Relaxed surfaces of Co4CuGa9Ge2 (P2)

Miller indices refer to the conventional cell with roughly a = 6.2 Å, b = 6.4 Å, c = 6.2 Å, beta = 90.8°. A slab's termination, or an adsorbate's site, needn't be the most stable one. Unless it was free, the lattice is the bulk crystal's, which may come from another functional.

A (11-1) slab (12 Co, 3 Cu, 27 Ga and 6 Ge atoms), relaxed in r2SCAN+rVV10 with the first 16 atoms held:
48
Lattice="8.6579 0 0 -4.2807 7.6389 0 0 0 24.3051" pbc="T T F"
Ga 0.03 2.059 10.682
Cu 2.14 3.538 10.677
Ga 6.469 3.713 10.802
Ga 4.183 5.42 11.016
Ga 2.955 1.215 11.723
Ga 5.606 1.198 11.747
Co -0.027 6.788 11.936
Ga 0.097 4.477 12.343
Co -1.375 2.57 12.593
Ga -2.189 6.217 12.582
Co 1.279 2.465 12.74
Ga 2.14 6.396 12.709
Ga -0.127 0.492 12.886
Co 4.307 5.795 13.332
Ge 3.018 3.787 13.391
Ge 5.544 3.619 13.628
Ga 4.499 5.143 6.951
Ga 2.302 6.308 7.034
Cu -2.043 6.257 7.295
Ga 0.048 7.264 7.367
Ga -1.328 3.81 8.11
Ga 1.348 3.711 8.312
Ga 2.217 1.068 8.431
Co -0.037 1.85 8.429
Ga 6.391 1.185 8.639
Ga 4.397 7.176 8.798
Co 2.993 5.161 9.021
Ga 4.184 3.072 9.23
Co 5.621 5.039 9.157
Co 4.308 0.74 9.675
Ge -1.36 6.437 9.911
Ge 1.33 6.36 9.985
Cu 6.476 0.987 14.305
Ga -0.01 7.185 14.279
Ga 2.013 1.257 14.534
Ga -0.238 2.87 14.603
Co 4.257 4.197 15.474
Ga -3.033 6.198 15.453
Ga 2.955 6.225 15.477
Ga 4.323 1.961 16.215
Co 1.212 7.524 16.235
Co -1.363 7.636 16.172
Ga 2.098 3.9 16.435
Ga 6.358 3.913 16.579
Co -0.084 3.056 16.822
Ga -0.111 5.569 16.776
Ge 7.105 1.292 16.853
Ge 1.402 1.328 17.211

A (11-1) slab (12 Co, 3 Cu, 27 Ga and 6 Ge atoms), relaxed in r2SCAN+rVV10 with the first 16 atoms held:
48
Lattice="8.6579 0 0 -4.2807 7.6389 0 0 0 24.2558" pbc="T T F"
Ga 2.955 1.215 10.677
Ga 5.606 1.198 10.702
Co -0.027 6.788 10.891
Ga 0.097 4.477 11.297
Co -1.375 2.57 11.548
Ga -2.189 6.217 11.536
Co 1.279 2.465 11.695
Ga 2.14 6.396 11.663
Ga -0.127 0.492 11.84
Ge 3.018 3.787 12.346
Co 4.307 5.795 12.287
Ge 5.544 3.619 12.583
Cu 6.421 0.974 13.239
Ga 0.03 7.133 13.244
Ga 2.092 1.149 13.364
Ga -0.194 2.855 13.578
Ga -1.447 3.7 7.083
Co -0.045 1.843 7.437
Ga 1.314 3.752 7.428
Ga 4.397 7.083 7.493
Ga 2.187 1.166 7.697
Ga 6.431 1.08 7.752
Ga 4.241 3.071 7.989
Co 3.058 5.144 8.052
Co 5.603 5.058 8.135
Co 4.292 0.788 8.741
Ge -1.293 6.418 8.661
Ge 1.272 6.367 8.75
Ga 0.126 2.124 9.649
Cu 2.35 3.494 9.749
Ga 6.467 3.582 9.654
Ga 4.207 5.398 10.002
Ga -2.961 6.155 14.266
Ga 2.94 6.213 14.305
Co 4.267 4.207 14.534
Ga 4.39 1.914 15.023
Co -1.341 7.631 15.114
Co 1.265 7.474 15.266
Ga 2.147 3.698 15.449
Ga -0.158 5.424 15.406
Ge 7.148 1.316 15.727
Co -0.077 3.072 15.804
Ga 6.333 3.969 15.872
Ge 1.189 1.119 16.168
Ga 4.197 5.291 16.834
Cu -2.418 6.382 16.892
Ga 1.912 6.12 17.157
Ga -0.234 7.412 17.321

A (111) slab (12 Co, 3 Cu, 27 Ga and 6 Ge atoms), relaxed in r2SCAN+rVV10 with the first 16 atoms held:
48
Lattice="8.7566 0 0 4.3296 7.6659 0 0 0 24.1927" pbc="T T F"
Ge 1.926 0.852 10.624
Ga 2.261 3.78 10.748
Ga 4.63 0.037 10.873
Ga 11.488 6.634 11.002
Ga 7.11 5.669 11.529
Ga 8.382 3.168 11.743
Co 6.049 3.527 11.922
Cu 6.565 1.154 12.426
Ga 4.139 2.281 12.379
Ga 4.504 5.075 12.548
Co 3.047 0.084 12.587
Co 1.702 2.441 12.567
Ge 0.544 0.357 12.701
Co 11.865 6.71 13.296
Ga 9.442 6.96 13.464
Ga 10.732 4.581 13.569
Ge 10.615 6.08 6.905
Ga 4.438 5.258 7.129
Ga 6.646 1.19 7.223
Ga 6.313 3.665 7.544
Ga 3.911 0.37 8.183
Ga 2.867 3.02 8.177
Co 1.735 1.02 8.427
Ga 8.802 2.559 8.568
Cu 6.433 6.211 8.557
Ga 12.866 7.398 8.715
Ge 9.306 5.391 9.049
Co 2.956 5.216 9.09
Co 10.383 7.526 9.071
Co 7.469 4.156 9.675
Ga 5.052 4.506 9.894
Ga 6.387 2.009 10.003
Ge 6.41 3.478 14.141
Ga 6.76 6.369 14.348
Ga 9.09 2.614 14.446
Ga 2.805 1.464 14.556
Ga 7.175 0.472 15.278
Co 10.385 6.039 15.386
Ga 3.947 5.617 15.587
Co 7.392 2.671 16.007
Co 6.13 4.866 15.987
Cu 2.342 3.743 16.101
Ga 8.571 4.806 16.216
Ga 9.145 7.641 16.503
Ge 4.925 2.89 16.671
Co 3.061 1.467 16.765
Ga 9.491 1.937 16.994
Ga 6.447 6.998 16.95

A (110) slab (12 Co, 3 Cu, 27 Ga and 6 Ge atoms), relaxed in r2SCAN+rVV10 with the first 16 atoms held:
48
Lattice="6.1574 0 0 -0.1383 8.803 0 0 0 26.8222" pbc="T T F"
Ga 3.788 2.563 11.472
Ge 4.898 7.193 11.511
Co 0.68 5.95 12.534
Co 1.884 1.56 12.624
Ge 0.706 8.334 12.652
Ga 1.954 3.972 12.881
Ga 5.95 2.264 13.179
Ga 2.802 6.54 13.305
Ga 3.776 0.431 13.488
Ga 4.949 4.861 13.651
Co 3.859 2.819 13.884
Co 4.924 7.311 13.895
Ga 1.967 1.955 15.012
Ga 0.656 6.193 14.984
Cu 2.802 4.616 15.228
Ga 5.95 0.092 15.351
Ga 3.462 6.245 7.032
Ge 5.19 1.851 7.109
Ge 0.766 3.738 8.245
Ga 5.762 6.699 8.222
Co 0.851 1.432 8.391
Ga 3.043 2.11 8.449
Ga 1.847 8.209 8.385
Co 1.697 5.773 8.476
Ga 3.644 4.703 9.296
Ga 5.139 0.308 9.354
Co 5.049 2.869 9.532
Co 3.796 7.128 9.475
Cu 2.864 0.378 10.581
Ga 0.796 1.889 10.635
Ga 6.071 4.74 10.631
Ga 1.917 6.556 10.666
Ga 3.743 6.891 15.908
Ge 4.783 2.619 15.963
Co 0.669 1.595 16.835
Ge 0.885 3.894 17.023
Co 1.748 6.002 16.991
Ga 1.795 8.442 17.155
Ga 5.849 6.789 17.886
Ga 3.73 4.936 18.061
Ga 2.793 2.332 18.199
Co 5.057 3.007 18.176
Co 3.656 7.334 18.191
Ga 4.944 0.561 18.278
Cu 2.514 0.202 19.486
Ga 0.662 1.82 19.534
Ga 0.222 4.536 19.541
Ga 1.885 6.491 19.523
